Relaxed structures: Zn0.3125Cd0.6875Se/Cd0.4375Mg0.5625Se on InP(001)

Each layer is strained to the substrate's lattice, and an alloy is one quasirandom cell.

A superlattice of the two layers (Cd25Mg14Se48Zn9), relaxed in r2SCAN:
96
Lattice="8.3226 0 0 0 8.3226 0 0 0 36.8166" pbc="T T T"
Zn 4.194 0.023 0.671
Zn 8.284 0.018 0.664
Zn 8.282 4.146 0.663
Cd 4.205 4.167 0.672
Se 2.077 0.007 1.959
Se 6.241 0.089 2.104
Se 1.968 4.169 2.052
Se 6.354 4.073 2.202
Cd 2.07 2.059 3.616
Zn 6.265 2.056 3.62
Cd 2.06 6.279 3.615
Cd 6.258 6.271 3.686
Se 4.268 2.08 5.089
Se 8.222 2.062 5.118
Se 0.031 6.236 5.283
Se 4.127 6.239 5.251
Cd 0.017 0.045 6.811
Cd 4.134 0.053 6.802
Cd 0.019 4.092 6.818
Cd 4.138 4.104 6.81
Se 6.243 0.003 8.376
Se 6.241 4.156 8.402
Se 2.067 0.112 8.472
Se 2.078 4.032 8.499
Zn 2.055 2.054 9.984
Cd 6.281 2.066 9.999
Cd 2.049 6.247 9.981
Cd 6.282 6.255 9.987
Se 4.057 1.972 11.416
Se 0.116 2.082 11.535
Se 4.174 6.344 11.552
Se 8.319 6.235 11.671
Zn 4.169 0.041 12.929
Cd 4.175 4.111 12.95
Zn 0.02 0.038 12.962
Zn 0.023 4.118 12.975
Se 2.106 0.014 14.291
Se 6.242 0.134 14.323
Se 6.358 4.032 14.438
Se 1.994 4.154 14.413
Cd 6.243 6.277 15.844
Zn 6.266 2.051 15.903
Cd 2.098 6.286 15.943
Cd 2.107 2.044 15.975
Se 8.213 2.046 17.41
Se 4.313 2.068 17.445
Se 4.2 6.253 17.535
Se 8.301 6.262 17.492
Mg 4.207 0.019 19.007
Mg 4.205 4.141 18.974
Cd 8.282 4.133 19.038
Cd 8.282 0.015 19.099
Se 2.153 4.194 20.518
Se 6.165 4.152 20.624
Se 2.158 8.293 20.559
Se 6.161 0.003 20.666
Cd 2.115 2.096 22.135
Mg 6.22 2.091 22.133
Mg 2.102 6.231 22.085
Mg 6.213 6.226 22.127
Se 0.006 6.179 23.573
Se 4.145 6.239 23.646
Se 4.226 2.086 23.732
Se 8.271 2.138 23.655
Mg 4.17 4.187 25.184
Mg 8.306 4.184 25.192
Mg 4.166 8.3 25.172
Cd 8.298 8.296 25.178
Se 2.084 4.164 26.655
Se 6.23 4.23 26.704
Se 2.131 8.319 26.707
Se 6.17 8.265 26.759
Cd 2.109 2.098 28.305
Cd 6.194 2.105 28.286
Cd 2.118 6.223 28.316
Mg 6.203 6.229 28.301
Se 8.263 6.222 29.797
Se 8.31 2.102 29.864
Se 4.222 6.232 29.926
Se 4.154 2.097 29.987
Mg 4.163 8.306 31.438
Cd 8.302 8.299 31.417
Mg 4.16 4.186 31.473
Cd 8.299 4.188 31.483
Se 2.12 4.245 33.028
Se 2.108 8.243 32.968
Se 6.194 8.316 33.003
Se 6.176 4.177 33.063
Cd 2.056 2.06 34.52
Mg 6.257 2.062 34.498
Mg 6.249 6.271 34.541
Mg 2.048 6.271 34.602
Se 4.222 1.98 36.021
Se 4.177 6.365 36.027
Se 8.257 2.083 36.101
Se 8.279 6.244 36.117
